Relaxed structures from a DFT study of HCl adsorbed on Si-terminated tetragonal MoSi2(112) precovered with 8.1 Cl per nm²

They can include metastable forms and reference structures, such as a clean host or a free molecule. Learned potentials proposed many of the starting structures, and made any amorphous part.

A slab (Cl11HMo24Si60), relaxed in rev-vdW-DF2 with the first 48 atoms held:
96
Lattice="12.8556 0 0 -3.222 9.6417 0 0 0 25" pbc="T T F"
Si 3.178 3.18 6
Si 9.606 3.18 6
Si -0.039 6.394 6
Si 6.389 6.394 6
Si 3.172 9.608 6
Si 9.6 9.608 6
Si 5.609 2.397 6.673
Si 12.036 2.397 6.673
Si 2.392 5.611 6.673
Si 8.82 5.611 6.673
Si -0.825 8.825 6.673
Si 5.603 8.825 6.673
Mo 1.581 1.583 7.321
Mo 8.009 1.583 7.321
Mo 4.793 4.797 7.321
Mo 11.22 4.797 7.321
Mo 1.576 8.011 7.321
Mo 8.004 8.011 7.321
Si 3.982 0.769 7.968
Si 10.41 0.769 7.968
Si 0.765 3.983 7.968
Si 7.193 3.983 7.968
Si 3.977 7.197 7.968
Si 10.404 7.197 7.968
Si 3.196 3.199 8.641
Si 9.624 3.199 8.641
Si -0.02 6.413 8.641
Si 6.407 6.413 8.641
Si 3.191 9.627 8.641
Si 9.619 9.627 8.641
Mo 5.597 2.385 9.289
Mo 12.024 2.385 9.289
Mo 2.38 5.599 9.289
Mo 8.808 5.599 9.289
Mo -0.836 8.813 9.289
Mo 5.591 8.813 9.289
Si 1.57 1.571 9.937
Si 7.997 1.571 9.937
Si 4.781 4.785 9.937
Si 11.209 4.785 9.937
Si 1.564 7.999 9.937
Si 7.992 7.999 9.937
Si 4 0.787 10.609
Si 10.428 0.787 10.609
Si 0.784 4.001 10.609
Si 7.212 4.001 10.609
Si 3.995 7.215 10.609
Si 10.423 7.215 10.609
Mo 3.197 3.194 11.248
Mo -0.028 6.399 11.23
Mo 6.4 6.398 11.23
Mo 3.173 9.619 11.232
Mo 9.601 9.619 11.23
Mo 9.624 3.193 11.25
Si 5.609 2.395 11.856
Si 12.036 2.395 11.858
Si 2.402 5.64 11.868
Si 8.831 5.638 11.869
Si -0.819 8.816 11.98
Si 5.61 8.815 11.981
Si 1.581 1.578 12.734
Si 8.013 1.578 12.732
Si 4.802 4.795 12.758
Si 11.229 4.792 12.764
Si 1.565 8.015 12.769
Si 7.994 8.014 12.766
Mo 0.797 4.014 13.113
Mo 7.224 4.013 13.117
Mo 4.028 0.827 13.178
Mo 10.457 0.826 13.179
Mo 4.012 7.221 13.182
Mo 10.44 7.221 13.181
Si 3.162 3.176 13.802
Si 9.59 3.172 13.809
Si -0.001 6.372 13.809
Si 6.427 6.373 13.809
Si 3.186 9.618 13.794
Si 9.615 9.614 13.791
Si -0.672 2.397 14.445
Si 5.733 2.411 14.439
Si 2.489 5.604 14.484
Si 8.911 5.611 14.485
Si -1.668 7.975 15.443
Si 4.766 7.979 15.441
Cl 6.347 9.61 15.446
Cl -0.092 9.623 15.451
Cl -0.721 2.581 16.509
Cl 5.588 2.58 16.526
Cl 2.423 5.327 16.549
Cl 8.845 5.345 16.547
Cl -0.69 6.682 16.784
Cl 5.73 6.686 16.791
Cl 3.388 8.886 16.76
Cl 9.82 8.88 16.767
H 7.752 2.219 17.721
Cl 8.844 2.082 18.408

A slab (Cl11HMo24Si60), relaxed in rev-vdW-DF2 with the first 48 atoms held:
96
Lattice="12.8556 0 0 -3.222 9.6417 0 0 0 25" pbc="T T F"
Si 3.178 3.18 6
Si 9.606 3.18 6
Si -0.039 6.394 6
Si 6.389 6.394 6
Si 3.172 9.608 6
Si 9.6 9.608 6
Si 5.609 2.397 6.673
Si 12.036 2.397 6.673
Si 2.392 5.611 6.673
Si 8.82 5.611 6.673
Si -0.825 8.825 6.673
Si 5.603 8.825 6.673
Mo 1.581 1.583 7.321
Mo 8.009 1.583 7.321
Mo 4.793 4.797 7.321
Mo 11.22 4.797 7.321
Mo 1.576 8.011 7.321
Mo 8.004 8.011 7.321
Si 3.982 0.769 7.968
Si 10.41 0.769 7.968
Si 0.765 3.983 7.968
Si 7.193 3.983 7.968
Si 3.977 7.197 7.968
Si 10.404 7.197 7.968
Si 3.196 3.199 8.641
Si 9.624 3.199 8.641
Si -0.02 6.413 8.641
Si 6.407 6.413 8.641
Si 3.191 9.627 8.641
Si 9.619 9.627 8.641
Mo 5.597 2.385 9.289
Mo 12.024 2.385 9.289
Mo 2.38 5.599 9.289
Mo 8.808 5.599 9.289
Mo -0.836 8.813 9.289
Mo 5.591 8.813 9.289
Si 1.57 1.571 9.937
Si 7.997 1.571 9.937
Si 4.781 4.785 9.937
Si 11.209 4.785 9.937
Si 1.564 7.999 9.937
Si 7.992 7.999 9.937
Si 4 0.787 10.609
Si 10.428 0.787 10.609
Si 0.784 4.001 10.609
Si 7.212 4.001 10.609
Si 3.995 7.215 10.609
Si 10.423 7.215 10.609
Mo 3.197 3.194 11.24
Mo 9.601 3.194 11.228
Mo 3.183 9.618 11.225
Mo -0.025 6.404 11.264
Mo 6.406 6.39 11.282
Mo 9.607 9.611 11.274
Si 5.615 2.369 11.881
Si 2.412 5.603 11.862
Si 8.757 5.657 11.893
Si -0.823 8.825 11.874
Si 5.581 8.831 11.894
Si 12.002 2.378 12.034
Si 8.02 1.612 12.536
Si -1.461 4.739 12.559
Si 1.607 1.611 12.668
Si 4.797 4.772 12.703
Si 1.629 8.057 12.68
Si 8.038 8.024 12.774
Mo 4.012 0.787 13.128
Mo 3.986 7.218 13.111
Mo 10.371 0.798 13.195
Mo 7.228 3.931 13.22
Mo 0.881 4.04 13.173
Mo -2.384 7.231 13.187
Si 3.227 3.115 13.801
Si 0.084 6.407 13.821
Si 6.276 6.678 13.822
Si -3.071 9.554 13.793
Si 9.582 4.838 13.979
Si 2.984 9.354 14.368
Si 5.738 2.213 14.458
Si 9.165 2.595 14.511
Si 2.649 5.54 14.471
Si -0.536 8.715 14.49
Si 5.478 9.001 14.535
Si 11.767 1.367 15.143
Cl 0.003 3.233 15.432
Cl 6.761 5.278 15.387
Cl 9.853 6.36 15.553
Cl 2.418 8.776 16.321
Cl 5.389 2.506 16.502
Cl -0.927 8.858 16.531
Cl 8.872 2.577 16.585
Cl 2.728 5.311 16.565
Cl 5.735 8.567 16.57
Cl 11.828 0.721 17.088
H 0.585 5.533 17.747
Cl -0.592 5.425 18.286

A slab (Cl11HMo24Si60), relaxed in rev-vdW-DF2 with the first 48 atoms held:
96
Lattice="12.8556 0 0 -3.222 9.6417 0 0 0 25" pbc="T T F"
Si 3.178 3.18 6
Si 9.606 3.18 6
Si -0.039 6.394 6
Si 6.389 6.394 6
Si 3.172 9.608 6
Si 9.6 9.608 6
Si 5.609 2.397 6.673
Si 12.036 2.397 6.673
Si 2.392 5.611 6.673
Si 8.82 5.611 6.673
Si -0.825 8.825 6.673
Si 5.603 8.825 6.673
Mo 1.581 1.583 7.321
Mo 8.009 1.583 7.321
Mo 4.793 4.797 7.321
Mo 11.22 4.797 7.321
Mo 1.576 8.011 7.321
Mo 8.004 8.011 7.321
Si 3.982 0.769 7.968
Si 10.41 0.769 7.968
Si 0.765 3.983 7.968
Si 7.193 3.983 7.968
Si 3.977 7.197 7.968
Si 10.404 7.197 7.968
Si 3.196 3.199 8.641
Si 9.624 3.199 8.641
Si -0.02 6.413 8.641
Si 6.407 6.413 8.641
Si 3.191 9.627 8.641
Si 9.619 9.627 8.641
Mo 5.597 2.385 9.289
Mo 12.024 2.385 9.289
Mo 2.38 5.599 9.289
Mo 8.808 5.599 9.289
Mo -0.836 8.813 9.289
Mo 5.591 8.813 9.289
Si 1.57 1.571 9.937
Si 7.997 1.571 9.937
Si 4.781 4.785 9.937
Si 11.209 4.785 9.937
Si 1.564 7.999 9.937
Si 7.992 7.999 9.937
Si 4 0.787 10.609
Si 10.428 0.787 10.609
Si 0.784 4.001 10.609
Si 7.212 4.001 10.609
Si 3.995 7.215 10.609
Si 10.423 7.215 10.609
Mo 3.197 3.193 11.239
Mo 9.601 3.195 11.229
Mo 3.183 9.618 11.224
Mo -0.025 6.404 11.264
Mo 6.406 6.39 11.282
Mo 9.607 9.612 11.274
Si 5.615 2.369 11.881
Si 2.412 5.602 11.866
Si 8.756 5.658 11.891
Si -0.823 8.826 11.871
Si 5.58 8.831 11.895
Si 12.002 2.378 12.035
Si 8.02 1.612 12.533
Si -1.459 4.739 12.558
Si 1.608 1.611 12.666
Si 4.796 4.771 12.703
Si 1.63 8.055 12.677
Si 8.037 8.025 12.773
Mo 4.012 0.786 13.129
Mo 3.986 7.217 13.109
Mo 10.371 0.798 13.196
Mo 7.227 3.93 13.22
Mo 0.882 4.04 13.174
Mo -2.384 7.232 13.185
Si 3.227 3.112 13.8
Si 0.087 6.4 13.823
Si 6.276 6.677 13.822
Si -3.071 9.554 13.794
Si 9.581 4.834 13.973
Si 2.985 9.352 14.367
Si 5.741 2.209 14.458
Si 9.162 2.593 14.512
Si 2.672 5.53 14.483
Si -0.527 8.701 14.478
Si 5.478 8.998 14.536
Si 11.773 1.376 15.138
Cl 0.002 3.238 15.44
Cl 6.757 5.275 15.387
Cl 9.834 6.37 15.544
Cl 2.414 8.774 16.319
Cl 5.391 2.503 16.5
Cl -0.932 8.865 16.542
Cl 8.871 2.576 16.586
Cl 2.726 5.308 16.551
Cl 5.732 8.566 16.571
Cl 11.825 0.722 17.084
H -0.617 6.746 17.716
Cl -0.668 5.556 18.239

A slab (Cl10Mo24Si60), relaxed in rev-vdW-DF2 with the first 48 atoms held:
94
Lattice="12.8556 0 0 -3.222 9.6417 0 0 0 25" pbc="T T F"
Si 3.178 3.18 6
Si 9.606 3.18 6
Si -0.039 6.394 6
Si 6.389 6.394 6
Si 3.172 9.608 6
Si 9.6 9.608 6
Si 5.609 2.397 6.673
Si 12.036 2.397 6.673
Si 2.392 5.611 6.673
Si 8.82 5.611 6.673
Si -0.825 8.825 6.673
Si 5.603 8.825 6.673
Mo 1.581 1.583 7.321
Mo 8.009 1.583 7.321
Mo 4.793 4.797 7.321
Mo 11.22 4.797 7.321
Mo 1.576 8.011 7.321
Mo 8.004 8.011 7.321
Si 3.982 0.769 7.968
Si 10.41 0.769 7.968
Si 0.765 3.983 7.968
Si 7.193 3.983 7.968
Si 3.977 7.197 7.968
Si 10.404 7.197 7.968
Si 3.196 3.199 8.641
Si 9.624 3.199 8.641
Si -0.02 6.413 8.641
Si 6.407 6.413 8.641
Si 3.191 9.627 8.641
Si 9.619 9.627 8.641
Mo 5.597 2.385 9.289
Mo 12.024 2.385 9.289
Mo 2.38 5.599 9.289
Mo 8.808 5.599 9.289
Mo -0.836 8.813 9.289
Mo 5.591 8.813 9.289
Si 1.57 1.571 9.937
Si 7.997 1.571 9.937
Si 4.781 4.785 9.937
Si 11.209 4.785 9.937
Si 1.564 7.999 9.937
Si 7.992 7.999 9.937
Si 4 0.787 10.609
Si 10.428 0.787 10.609
Si 0.784 4.001 10.609
Si 7.212 4.001 10.609
Si 3.995 7.215 10.609
Si 10.423 7.215 10.609
Mo 3.197 3.194 11.248
Mo 9.625 3.194 11.248
Mo -0.028 6.399 11.23
Mo 6.4 6.399 11.23
Mo 3.173 9.619 11.231
Mo 9.6 9.619 11.231
Si 5.609 2.394 11.858
Si 12.036 2.395 11.858
Si 2.402 5.64 11.869
Si 8.83 5.64 11.869
Si -0.818 8.815 11.982
Si 5.61 8.815 11.982
Si 1.582 1.578 12.733
Si 8.01 1.578 12.732
Si 4.802 4.794 12.76
Si 11.23 4.794 12.76
Si 1.565 8.014 12.771
Si 7.992 8.014 12.77
Mo 0.796 4.013 13.115
Mo 7.224 4.013 13.115
Mo 4.028 0.827 13.178
Mo 10.457 0.828 13.178
Mo 4.012 7.221 13.182
Mo 10.44 7.221 13.182
Si 3.164 3.174 13.803
Si 9.591 3.173 13.803
Si 0.001 6.371 13.81
Si 6.429 6.372 13.809
Si 3.186 9.616 13.791
Si 9.614 9.615 13.791
Si -0.681 2.402 14.445
Si 5.741 2.407 14.445
Si 2.5 5.595 14.484
Si 8.925 5.595 14.484
Si -1.663 7.976 15.443
Si 4.764 7.978 15.442
Cl -0.092 9.624 15.453
Cl 6.338 9.624 15.453
Cl -0.762 2.575 16.515
Cl 5.658 2.582 16.514
Cl 2.43 5.322 16.55
Cl 8.855 5.322 16.55
Cl -0.683 6.684 16.785
Cl 5.743 6.686 16.787
Cl 3.396 8.882 16.77
Cl 9.824 8.876 16.772
